Relaxed surfaces of PdSr8 (Fm-3m)

Miller indices refer to the conventional cell with roughly a = 11.9 Å. A slab's termination, or an adsorbate's site, needn't be the most stable one. Unless it was free, the lattice is the bulk crystal's, which may come from another functional.

A (111) slab (2 Pd and 16 Sr atoms), relaxed in PBEsol:
18
Lattice="8.4536 0 0 -4.2268 7.321 0 0 0 25.7535" pbc="T T F"
Sr 0 2.428 7.778
Sr 4.227 2.44 7.796
Sr -2.124 6.107 7.778
Sr 2.124 6.107 7.778
Pd 0 0 9.414
Sr 2.092 1.208 11.129
Sr 6.362 1.208 11.129
Sr 4.227 4.905 11.129
Sr 0 4.881 11.167
Sr 0 0 14.586
Sr -2.092 3.673 14.625
Sr 2.092 3.673 14.625
Sr 0 7.296 14.625
Pd 0 4.881 16.339
Sr 4.227 2.44 17.958
Sr 0 2.453 17.975
Sr -2.103 6.095 17.975
Sr 2.103 6.095 17.975

A (221) slab (6 Pd and 48 Sr atoms), relaxed in PBEsol with the first 22 atoms held:
54
Lattice="8.4536 0 0 0 25.3608 0 0 0 29.3065" pbc="T T F"
Sr 0 4.227 12.661
Sr 4.227 4.256 12.65
Sr 0 16.878 12.671
Sr 4.227 16.907 12.661
Sr 2.135 7.742 13.636
Sr 6.318 7.742 13.636
Pd 0 14.089 13.657
Sr 2.135 20.437 13.678
Sr 6.318 20.437 13.678
Sr 0 11.301 14.643
Sr 4.227 11.271 14.653
Sr 4.227 23.923 14.664
Sr 0 23.952 14.653
Sr 2.092 14.786 15.629
Sr 6.362 14.786 15.629
Pd 4.227 21.134 15.649
Sr 2.092 2.121 15.67
Sr 6.362 2.121 15.67
Sr 4.227 5.636 16.646
Sr 0 18.316 16.646
Sr 4.227 18.345 16.635
Sr 0 5.607 16.656
Sr 2.103 24.602 7.775
Sr 6.351 24.602 7.775
Sr 0 2.697 8.748
Sr 4.227 2.734 8.763
Pd 0 25.25 9.646
Sr 2.127 6.301 9.745
Sr 6.327 6.301 9.745
Sr 0 22.475 10.649
Sr 4.227 9.814 10.731
Sr 4.227 22.423 10.683
Sr 0 9.814 10.768
Sr 2.091 0.612 11.624
Sr 6.363 0.612 11.624
Pd 4.227 7.041 11.646
Sr 2.101 13.36 11.748
Sr 6.353 13.36 11.748
Sr 2.126 21.863 17.558
Sr 6.328 21.863 17.558
Pd 0 2.822 17.661
Sr 2.136 9.25 17.682
Sr 6.317 9.25 17.682
Sr 4.227 0.049 18.538
Sr 0 0.048 18.576
Sr 0 12.8 18.624
Sr 4.227 12.749 18.658
Sr 2.1 3.562 19.562
Sr 6.354 3.562 19.562
Pd 4.227 9.973 19.66
Sr 0 7.128 20.544
Sr 4.227 7.166 20.558
Sr 2.124 10.622 21.531
Sr 6.329 10.622 21.531

A (331) slab (4 Pd and 32 Sr atoms), relaxed in PBEsol with the first 18 atoms held:
36
Lattice="8.4536 0 0 4.2268 18.4242 0 0 0 27.6996" pbc="T T F"
Sr 2.092 2.419 11.771
Sr 6.362 2.419 11.771
Sr 4.227 11.606 11.8
Sr 8.454 11.636 11.793
Pd 4.227 8.727 12.478
Sr 4.227 5.848 13.157
Sr 8.454 5.818 13.164
Sr 6.362 15.035 13.185
Sr 10.545 15.035 13.185
Sr 0 0 14.535
Sr 2.135 9.207 14.514
Sr 6.318 9.207 14.514
Sr 8.454 18.394 14.543
Pd 8.454 15.515 15.221
Sr 2.092 3.399 15.928
Sr 6.362 3.399 15.928
Sr 4.227 12.606 15.907
Sr 8.454 12.636 15.9
Sr 2.102 1.434 7.799
Sr 6.351 1.434 7.799
Sr 4.227 4.793 9.128
Sr 8.454 4.762 9.097
Pd 8.454 1.886 9.728
Sr 4.227 17.443 10.425
Sr 2.125 8.21 10.5
Sr 6.329 8.21 10.5
Sr 8.454 17.408 10.464
Sr 4.227 6.835 17.236
Sr 6.352 16.032 17.199
Sr 10.555 16.032 17.199
Sr 8.454 6.799 17.274
Pd 8.454 3.932 17.971
Sr 4.227 1.025 18.572
Sr 8.454 1.056 18.603
Sr 2.102 4.384 19.901
Sr 6.351 4.384 19.901

A (110) slab (3 Pd and 24 Sr atoms), relaxed in PBEsol:
27
Lattice="8.4536 0 0 0 11.9552 0 0 0 28.0366" pbc="T T F"
Sr 2.114 0 7.764
Sr 6.339 0 7.764
Pd 0 0 9.727
Sr 0 2.966 9.77
Sr 4.227 3.11 9.78
Sr 4.227 8.846 9.78
Sr 0 8.989 9.77
Sr 2.108 0 11.815
Sr 6.346 0 11.815
Sr 2.102 5.978 11.985
Sr 6.352 5.978 11.985
Sr 0 2.934 14.018
Sr 4.227 3.017 14.018
Pd 4.227 5.978 14.018
Sr 4.227 8.938 14.018
Sr 0 9.021 14.018
Sr 2.102 5.978 16.051
Sr 6.352 5.978 16.051
Sr 2.108 0 16.222
Sr 6.346 0 16.222
Pd 0 0 18.31
Sr 0 2.966 18.267
Sr 4.227 3.11 18.257
Sr 4.227 8.846 18.257
Sr 0 8.989 18.267
Sr 2.114 0 20.273
Sr 6.339 0 20.273

A (531) slab (6 Pd and 48 Sr atoms), relaxed in PBEsol:
54
Lattice="14.642 0 0 -2.4403 14.4373 0 0 0 30.5037" pbc="T T F"
Sr -1.072 13.108 7.868
Sr 12.281 0.631 8.722
Sr 5.212 0.302 9.112
Sr 1.34 2.368 9.707
Sr 8.657 2.61 9.855
Pd 12.22 14.21 10.146
Sr 4.952 4.385 10.727
Sr 10.893 11.648 10.726
Sr 12.327 4.423 10.756
Sr 7.035 13.388 11.613
Sr 1.295 6.338 11.718
Sr 8.606 6.394 11.678
Sr -0.076 13.476 11.807
Pd 7.383 3.749 12.198
Sr 13.332 0.87 12.605
Sr 4.965 8.41 12.591
Sr 12.282 8.226 12.74
Sr 6.13 1.121 12.903
Sr 2.401 2.794 13.678
Sr 9.777 2.917 13.736
Sr 1.244 10.041 13.792
Sr 8.539 10.123 13.851
Pd 0.051 7.39 14.165
Sr 6.138 4.849 14.632
Sr 13.507 4.758 14.759
Sr 12.157 11.922 14.792
Sr 4.827 11.944 14.89
Sr 2.494 6.619 15.613
Sr 9.807 6.64 15.712
Sr 8.456 13.804 15.745
Sr 1.183 13.713 15.872
Pd 7.27 11.173 16.338
Sr -1.218 8.439 16.653
Sr 6.077 8.521 16.712
Sr -0.015 1.208 16.768
Sr 7.361 1.331 16.825
Sr 3.632 3.004 17.601
Sr 9.681 10.336 17.764
Sr 11.071 3.255 17.899
Sr 2.356 10.152 17.912
Pd 2.379 0.376 18.306
Sr 7.397 5.086 18.697
Sr -1.285 12.168 18.826
Sr 6.026 12.225 18.785
Sr 0.286 5.174 18.89
Sr 9.636 14.139 19.747
Sr 11.07 6.914 19.777
Sr 2.369 14.177 19.777
Pd 9.743 4.352 20.357
Sr 1.105 1.515 20.649
Sr 8.421 1.757 20.797
Sr 4.549 3.823 21.391
Sr 12.123 3.494 21.781
Sr 8.393 5.454 22.636

A (531) slab (9 Pd and 72 Sr atoms), relaxed in PBEsol:
81
Lattice="14.642 0 0 -2.4403 14.4373 0 0 0 36.5661" pbc="T T F"
Sr -1.067 13.123 7.855
Sr 12.293 0.626 8.72
Sr 5.212 0.317 9.062
Sr 1.343 2.384 9.717
Sr 8.646 2.622 9.827
Pd -2.404 14.219 10.143
Sr 4.948 4.395 10.721
Sr 12.317 4.421 10.729
Sr 10.943 11.645 10.744
Sr 7.07 13.383 11.574
Sr 8.618 6.381 11.71
Sr 1.287 6.343 11.758
Sr -0.052 13.5 11.8
Pd 7.371 3.746 12.187
Sr 13.363 0.877 12.608
Sr 4.975 8.374 12.627
Sr 12.283 8.218 12.781
Sr 6.137 1.107 12.855
Sr 2.419 2.821 13.711
Sr 9.761 2.876 13.701
Sr 1.24 10.048 13.771
Sr 8.571 10.097 13.847
Pd 0.048 7.394 14.212
Sr 13.466 4.743 14.703
Sr 6.128 4.807 14.656
Sr 12.195 11.924 14.807
Sr 4.88 11.952 14.834
Sr 2.474 6.625 15.684
Sr 8.488 13.771 15.705
Sr 9.794 6.593 15.763
Sr 1.205 13.788 15.822
Pd 7.318 11.139 16.305
Sr -1.178 8.427 16.739
Sr 6.101 8.495 16.742
Sr 0.016 1.196 16.759
Sr 7.334 1.266 16.81
Sr 3.647 3.066 17.731
Sr 10.99 3.094 17.779
Sr 2.423 10.302 17.833
Sr 9.737 10.302 17.797
Pd 2.44 0.412 18.283
Sr 0.018 4.961 18.733
Sr 7.345 4.96 18.769
Sr -1.207 12.196 18.835
Sr 6.093 12.168 18.787
Sr 3.618 6.836 19.827
Sr 10.982 6.767 19.824
Sr 9.748 13.996 19.756
Sr 2.424 14.066 19.807
Pd 9.764 4.123 20.261
Sr 1.235 1.474 20.744
Sr 7.288 8.67 20.803
Sr 8.594 1.491 20.861
Sr -0.034 8.637 20.883
Sr 12.203 3.31 21.732
Sr 4.887 3.338 21.759
Sr 3.616 10.519 21.863
Sr 10.955 10.456 21.91
Pd 2.392 7.868 22.354
Sr 8.511 5.166 22.719
Sr 1.201 5.214 22.795
Sr 0.021 12.441 22.855
Sr 7.321 12.386 22.865
Sr 10.946 14.156 23.711
Sr 4.799 7.044 23.785
Sr 12.107 6.889 23.939
Sr 3.719 14.385 23.958
Pd 9.711 11.516 24.379
Sr 2.492 1.762 24.766
Sr 1.153 8.919 24.808
Sr 8.465 8.881 24.856
Sr 10.013 1.879 24.992
Sr 6.14 3.617 25.822
Sr 4.765 10.841 25.837
Sr 12.135 10.868 25.845
Pd 4.844 1.044 26.423
Sr 8.437 12.641 26.739
Sr 1.097 12.878 26.849
Sr 14.31 0.508 27.504
Sr 7.229 0.199 27.846
Sr 3.507 2.139 28.711
